Relaxed structures: Fm-3m Ag(111) on P63/mmc Ta3AlC2(0001)

13 cells of Ag(111) on 12 of Ta3AlC2(0001), with [13-4] along [1-100]; the film is strained by +2.5% and +2.5% in the plane and −1.8% along its normal. The learned potential PET-MAD placed the film on the substrate, for up to three pairs of terminations. DFT then relaxed up to 6 Å on each side of the interface, with the rest of the substrate held and the rest of the film rigid, and the same atoms of each slab alone.

The interface (Ag65Al24C48Ta72), relaxed in r2SCAN+rVV10:
209
Lattice="0 10.6739 0 -9.2439 -5.337 0 0 0 43.2" pbc="T T F"
Al -7.703 -2.675 7.324
Al -6.162 -0.006 7.324
Al -3.081 -0.006 7.324
Al -7.703 2.662 7.324
Al -4.622 2.662 7.324
Al -1.54 2.662 7.324
Al -6.162 5.331 7.324
Al -3.081 5.331 7.324
Al 0 5.331 7.324
Al -4.622 7.999 7.324
Al -1.54 7.999 7.324
Al 0 10.668 7.324
Ta -6.166 -3.557 9.519
Ta -7.707 -0.888 9.519
Ta -4.625 -0.888 9.519
Ta -1.544 -0.888 9.519
Ta -6.166 1.78 9.519
Ta -3.085 1.78 9.519
Ta -0.003 1.78 9.519
Ta -7.707 4.449 9.519
Ta -4.625 4.449 9.519
Ta -1.544 4.449 9.519
Ta -3.085 7.117 9.519
Ta -0.003 7.117 9.519
C -7.705 -4.448 10.764
C -6.164 -1.779 10.764
C -3.083 -1.779 10.764
C -7.705 0.889 10.764
C -4.624 0.889 10.764
C -1.542 0.889 10.764
C -6.164 3.558 10.764
C -3.083 3.558 10.764
C -0.002 3.558 10.764
C -4.624 6.226 10.764
C -1.542 6.226 10.764
C -0.002 8.895 10.764
Ta -7.703 -2.668 12.075
Ta -4.622 -2.669 12.075
Ta -6.163 0 12.075
Ta -3.081 0 12.075
Ta 0 0 12.075
Ta -7.703 2.668 12.075
Ta -4.622 2.668 12.075
Ta -1.541 2.668 12.075
Ta -6.163 5.337 12.075
Ta -3.081 5.337 12.075
Ta 0 5.337 12.075
Ta -1.541 8.005 12.075
C -6.163 -3.558 13.382
C -7.703 -0.89 13.382
C -4.622 -0.89 13.382
C -1.541 -0.89 13.382
C -6.163 1.779 13.382
C -3.081 1.779 13.382
C 0 1.779 13.382
C -7.703 4.448 13.382
C -4.622 4.447 13.382
C -1.541 4.447 13.382
C -3.081 7.116 13.382
C 0 7.116 13.382
Ta -7.703 -4.447 14.65
Ta -6.163 -1.779 14.65
Ta -3.081 -1.779 14.65
Ta -7.703 0.89 14.65
Ta -4.622 0.889 14.65
Ta -1.541 0.89 14.65
Ta -6.163 3.558 14.65
Ta -3.081 3.558 14.65
Ta 0 3.558 14.65
Ta -4.622 6.226 14.65
Ta -1.541 6.226 14.65
Ta 0 8.895 14.65
Al -7.703 -2.668 16.863
Al -4.622 -2.669 16.863
Al -6.163 0 16.863
Al -3.081 0 16.863
Al 0 0 16.863
Al -7.703 2.668 16.863
Al -4.622 2.668 16.863
Al -1.541 2.668 16.863
Al -6.163 5.337 16.863
Al -3.081 5.337 16.863
Al 0 5.337 16.863
Al -1.541 8.005 16.863
Ta -7.703 -4.447 19.076
Ta -6.163 -1.779 19.076
Ta -3.081 -1.779 19.076
Ta -7.703 0.89 19.076
Ta -4.622 0.889 19.076
Ta -1.541 0.89 19.076
Ta -6.163 3.558 19.076
Ta -3.081 3.558 19.076
Ta 0 3.558 19.076
Ta -4.622 6.226 19.076
Ta -1.541 6.226 19.076
Ta 0 8.895 19.076
C -6.169 -3.554 20.343
C -7.705 -0.885 20.34
C -4.622 -0.886 20.345
C -1.546 -0.881 20.342
C -6.165 1.78 20.341
C -3.088 1.782 20.348
C -0.008 1.789 20.345
C -4.633 4.447 20.344
C -1.551 4.449 20.343
C -7.711 4.455 20.341
C -3.089 7.116 20.341
C -0.006 7.119 20.337
Ta -7.711 -2.656 21.662
Ta -4.627 -2.667 21.665
Ta -6.165 -0.002 21.668
Ta -3.084 0.002 21.676
Ta -0.009 0.018 21.667
Ta -7.71 2.673 21.656
Ta -4.635 2.669 21.674
Ta -1.551 2.68 21.672
Ta -6.174 5.345 21.664
Ta -3.098 5.339 21.666
Ta -0.009 5.34 21.654
Ta -1.551 8.012 21.656
C -7.718 -4.437 22.982
C -6.167 -1.769 22.98
C -3.065 -1.77 22.975
C -7.718 0.891 22.954
C -4.627 0.884 22.992
C -1.543 0.907 22.998
C -6.18 3.542 22.975
C -9.243 3.562 22.955
C -3.105 3.56 22.998
C -0.027 3.583 22.975
C -4.633 6.224 22.982
C -1.552 6.239 22.954
Ta -9.234 -3.513 24.214
Ta -6.174 -3.547 24.194
Ta -7.728 -0.886 24.203
Ta -4.612 -0.922 24.211
Ta -6.201 1.735 24.209
Ta -3.096 1.776 24.209
Ta -7.703 4.444 24.205
Ta -4.675 4.454 24.208
Ta -1.582 4.5 24.206
Ta -3.087 7.134 24.2
Ta -0.01 7.121 24.184
Ta -1.494 9.788 24.207
Ag -7.229 -2.271 26.631
Ag -2.747 -1.059 26.644
Ag -5.39 0.116 26.649
Ag -8.114 0.61 26.593
Ag -5.788 2.983 26.635
Ag -8.766 3.383 26.6
Ag -0.717 3.583 26.644
Ag -6.708 5.608 26.622
Ag -1.605 6.809 26.6
Ag -4.55 7.496 26.621
Ag -0.436 0.658 26.661
Ag -3.424 4.731 26.652
Ag -3.075 1.873 26.881
Ag -7.567 2.242 28.916
Ag -0.451 5.51 28.911
Ag -1.191 8.403 28.918
Ag -6.143 -3.535 28.979
Ag -8.943 -2.793 28.974
Ag -4.118 -1.463 28.979
Ag -6.91 -0.641 28.951
Ag -1.912 0.52 29.028
Ag -4.792 1.46 29.026
Ag -2.516 3.507 29.027
Ag -5.382 4.358 28.975
Ag -8.265 5.051 28.957
Ag -3.272 6.383 28.957
Ag -7.806 -3.941 31.267
Ag -5.673 -1.888 31.267
Ag -8.517 -1.067 31.267
Ag -3.54 0.165 31.267
Ag -6.384 0.986 31.267
Ag -9.228 1.807 31.267
Ag -1.406 2.217 31.267
Ag -4.251 3.039 31.267
Ag -7.095 3.86 31.267
Ag -2.117 5.091 31.267
Ag -4.962 5.912 31.267
Ag -2.828 7.965 31.267
Ag -0.695 10.018 31.267
Ag -7.331 -2.304 33.577
Ag -2.353 -1.072 33.577
Ag -5.198 -0.251 33.577
Ag -8.042 0.57 33.577
Ag -0.22 0.981 33.577
Ag -3.064 1.802 33.577
Ag -5.909 2.623 33.577
Ag -8.753 3.444 33.577
Ag -0.931 3.854 33.577
Ag -3.775 4.675 33.577
Ag -6.62 5.497 33.577
Ag -1.642 6.728 33.577
Ag -4.487 7.549 33.577
Ag -6.146 -3.531 35.889
Ag -8.99 -2.71 35.889
Ag -4.012 -1.479 35.889
Ag -6.856 -0.657 35.889
Ag -1.879 0.574 35.889
Ag -4.723 1.395 35.889
Ag -7.568 2.216 35.889
Ag -2.59 3.448 35.889
Ag -5.434 4.269 35.889
Ag -8.279 5.09 35.889
Ag -0.457 5.5 35.889
Ag -3.301 6.322 35.889
Ag -1.168 8.374 35.889

The strained slab of Fm-3m Ag(111) alone (Ag65), relaxed in r2SCAN+rVV10:
65
Lattice="0 10.6739 0 -9.2439 -5.337 0 0 0 22.4" pbc="T T F"
Ag -7.34 -2.268 6.626
Ag -2.363 -1.035 6.626
Ag -5.208 -0.215 6.626
Ag -8.052 0.606 6.626
Ag -0.23 1.016 6.626
Ag -3.074 1.838 6.627
Ag -5.919 2.659 6.626
Ag -8.763 3.48 6.626
Ag -0.941 3.89 6.626
Ag -3.786 4.711 6.626
Ag -6.629 5.534 6.625
Ag -1.652 6.764 6.626
Ag -4.497 7.586 6.626
Ag -6.161 -3.498 8.903
Ag -9.005 -2.678 8.902
Ag -4.028 -1.445 8.902
Ag -6.873 -0.625 8.903
Ag -1.894 0.607 8.903
Ag -4.739 1.428 8.902
Ag -7.584 2.248 8.902
Ag -2.607 3.481 8.903
Ag -5.452 4.303 8.902
Ag -8.294 5.122 8.902
Ag -0.473 5.533 8.902
Ag -3.317 6.355 8.902
Ag -1.184 8.408 8.902
Ag -7.816 -3.916 11.191
Ag -5.683 -1.863 11.191
Ag -8.528 -1.042 11.191
Ag -3.55 0.189 11.191
Ag -6.394 1.01 11.191
Ag -9.239 1.831 11.191
Ag -1.417 2.242 11.191
Ag -4.261 3.063 11.191
Ag -7.105 3.884 11.191
Ag -2.128 5.116 11.191
Ag -4.972 5.937 11.191
Ag -2.839 7.989 11.191
Ag -0.706 10.042 11.191
Ag -7.341 -2.279 13.501
Ag -2.364 -1.048 13.501
Ag -5.208 -0.227 13.501
Ag -8.053 0.594 13.501
Ag -0.231 1.005 13.501
Ag -3.075 1.826 13.501
Ag -5.919 2.647 13.501
Ag -8.764 3.468 13.501
Ag -0.942 3.879 13.501
Ag -3.786 4.7 13.501
Ag -6.63 5.521 13.501
Ag -1.653 6.753 13.501
Ag -4.497 7.574 13.501
Ag -6.156 -3.507 15.812
Ag -9 -2.686 15.812
Ag -4.023 -1.454 15.812
Ag -6.867 -0.633 15.812
Ag -1.89 0.599 15.812
Ag -4.734 1.42 15.812
Ag -7.578 2.241 15.812
Ag -2.601 3.472 15.812
Ag -5.445 4.293 15.812
Ag -8.289 5.114 15.812
Ag -0.468 5.525 15.812
Ag -3.312 6.346 15.812
Ag -1.179 8.399 15.812

The interface (Ag65Al24C48Ta72), relaxed in r2SCAN+rVV10:
209
Lattice="0 10.6739 0 -9.2439 -5.337 0 0 0 43.2" pbc="T T F"
Ta -7.699 -4.442 7.416
Ta -9.24 -1.774 7.416
Ta -6.159 -1.774 7.416
Ta -3.078 -1.774 7.416
Ta -7.699 0.895 7.416
Ta -4.618 0.895 7.416
Ta -1.537 0.895 7.416
Ta -9.24 3.563 7.416
Ta -6.159 3.563 7.416
Ta -3.078 3.563 7.416
Ta -4.618 6.232 7.416
Ta -1.537 6.232 7.416
C -9.239 -3.554 8.656
C -6.158 -3.554 8.656
C -7.699 -0.886 8.656
C -4.617 -0.886 8.656
C -1.536 -0.886 8.656
C -9.239 1.783 8.656
C -6.158 1.783 8.656
C -3.076 1.783 8.656
C -7.699 4.451 8.656
C -4.617 4.451 8.656
C -1.536 4.451 8.656
C -3.076 7.12 8.656
Ta -9.238 -5.334 9.961
Ta -7.697 -2.665 9.961
Ta -4.616 -2.665 9.961
Ta -9.238 0.003 9.961
Ta -6.157 0.003 9.961
Ta -3.075 0.003 9.961
Ta -7.697 2.672 9.961
Ta -4.616 2.672 9.961
Ta -1.535 2.672 9.961
Ta -6.157 5.34 9.961
Ta -3.075 5.34 9.961
Ta -1.535 8.009 9.961
C -9.241 -1.779 11.284
C -6.16 -1.779 11.284
C -7.7 0.889 11.284
C -4.619 0.889 11.284
C -1.538 0.889 11.284
C -9.241 3.558 11.284
C -6.16 3.558 11.284
C -3.078 3.558 11.284
C -7.7 6.226 11.284
C -4.619 6.226 11.284
C -1.538 6.226 11.284
C -3.078 8.895 11.284
Ta -6.163 -3.558 12.544
Ta -7.703 -0.89 12.544
Ta -4.622 -0.89 12.544
Ta -1.541 -0.89 12.544
Ta -6.163 1.779 12.544
Ta -3.081 1.779 12.544
Ta 0 1.779 12.544
Ta -7.703 4.448 12.544
Ta -4.622 4.447 12.544
Ta -1.541 4.447 12.544
Ta -3.081 7.116 12.544
Ta 0 7.116 12.544
Al -7.703 -2.668 14.757
Al -4.622 -2.669 14.757
Al -6.163 0 14.757
Al -3.081 0 14.757
Al 0 0 14.757
Al -7.703 2.668 14.757
Al -4.622 2.668 14.757
Al -1.541 2.668 14.757
Al -6.163 5.337 14.757
Al -3.081 5.337 14.757
Al 0 5.337 14.757
Al -1.541 8.005 14.757
Ta -6.163 -3.558 16.97
Ta -7.703 -0.89 16.97
Ta -4.622 -0.89 16.97
Ta -1.541 -0.89 16.97
Ta -6.163 1.779 16.97
Ta -3.081 1.779 16.97
Ta 0 1.779 16.97
Ta -7.703 4.448 16.97
Ta -4.622 4.447 16.97
Ta -1.541 4.447 16.97
Ta -3.081 7.116 16.97
Ta 0 7.116 16.97
C -7.703 -4.447 18.238
C -6.163 -1.779 18.238
C -3.081 -1.779 18.238
C -7.703 0.89 18.238
C -4.622 0.889 18.238
C -1.541 0.89 18.238
C -6.163 3.558 18.238
C -3.081 3.558 18.238
C 0 3.558 18.238
C -4.622 6.226 18.238
C -1.541 6.226 18.238
C 0 8.895 18.238
Ta -9.242 -5.334 19.549
Ta -7.703 -2.668 19.549
Ta -3.084 -0.002 19.549
Ta -7.704 2.67 19.548
Ta -4.624 2.666 19.549
Ta -1.542 2.668 19.548
Ta -6.162 5.339 19.547
Ta -3.078 5.335 19.548
Ta -4.621 8.004 19.548
Ta -1.537 8.003 19.55
Ta -6.162 -0.001 19.551
Ta 0.001 5.338 19.551
C -4.619 4.444 20.848
C -7.7 -0.891 20.87
C -4.617 -0.897 20.862
C -9.24 1.784 20.866
C -6.162 1.782 20.859
C -3.09 1.771 20.854
C -0.002 1.777 20.86
C -1.542 4.441 20.861
C -7.699 4.458 20.855
C -6.153 7.113 20.857
C -3.068 7.106 20.854
C -1.537 9.783 20.852
Ta -7.692 -4.433 22.116
Ta -6.153 -1.792 22.122
Ta -7.694 0.894 22.122
Ta -4.633 0.881 22.117
Ta -1.55 0.884 22.108
Ta -3.09 3.545 22.108
Ta -9.234 3.576 22.113
Ta -6.16 3.57 22.108
Ta -0.002 3.554 22.121
Ta -4.601 6.215 22.108
Ta -1.525 6.213 22.123
Ta -3.064 8.877 22.108
Al -3.164 -0.134 24.301
Al -9.171 -0.003 24.349
Al -0.042 0.203 24.326
Al -4.717 2.635 24.331
Al -1.673 2.618 24.318
Al -7.674 2.8 24.321
Al -3.049 5.25 24.334
Al -6.122 5.409 24.326
Al -4.491 7.901 24.32
Al -1.37 7.994 24.321
Al -7.744 -2.611 24.355
Al -6.208 -0.088 24.354
Ag -7.201 -4.082 26.497
Ag -7.797 -0.943 26.526
Ag -5.308 1.123 26.513
Ag -3.292 3.311 26.457
Ag -6.244 3.808 26.452
Ag -1.483 5.507 26.502
Ag -4.382 6.125 26.455
Ag -5.148 -1.688 26.567
Ag -2.459 0.48 26.64
Ag -8.384 1.737 26.571
Ag -0.485 2.411 26.59
Ag -9.18 4.385 26.579
Ag -2.446 8.309 26.586
Ag -5.057 2.742 28.848
Ag -3.011 4.864 28.844
Ag -5.868 5.557 28.841
Ag -8.73 -4.295 28.874
Ag -6.646 -2.267 28.857
Ag -4.364 -0.149 28.867
Ag -7.176 0.645 28.868
Ag -2.249 2.015 28.909
Ag -7.909 3.501 28.888
Ag -0.179 4.073 28.864
Ag -0.876 6.927 28.86
Ag -3.802 7.654 28.894
Ag -1.573 9.72 28.925
Ag -8.208 -2.595 31.174
Ag -3.23 -1.364 31.174
Ag -6.075 -0.543 31.174
Ag -8.919 0.278 31.174
Ag -1.097 0.689 31.174
Ag -3.941 1.51 31.174
Ag -6.786 2.331 31.174
Ag -1.808 3.562 31.174
Ag -4.652 4.384 31.174
Ag -7.497 5.205 31.174
Ag -2.519 6.436 31.174
Ag -5.364 7.257 31.174
Ag -0.386 8.489 31.174
Ag -7.022 -3.832 33.484
Ag -4.888 -1.78 33.484
Ag -7.733 -0.959 33.484
Ag -2.755 0.273 33.484
Ag -5.6 1.094 33.484
Ag -8.444 1.915 33.484
Ag -0.622 2.326 33.484
Ag -3.466 3.147 33.484
Ag -6.311 3.968 33.484
Ag -9.155 4.789 33.484
Ag -1.333 5.199 33.484
Ag -4.177 6.02 33.484
Ag -2.044 8.073 33.484
Ag -8.681 -4.239 35.796
Ag -6.547 -2.186 35.796
Ag -4.414 -0.134 35.796
Ag -7.259 0.687 35.796
Ag -2.281 1.919 35.796
Ag -5.125 2.74 35.796
Ag -7.97 3.561 35.796
Ag -0.148 3.972 35.796
Ag -2.992 4.793 35.796
Ag -5.836 5.614 35.796
Ag -0.859 6.845 35.796
Ag -3.703 7.667 35.796
Ag -1.57 9.719 35.796
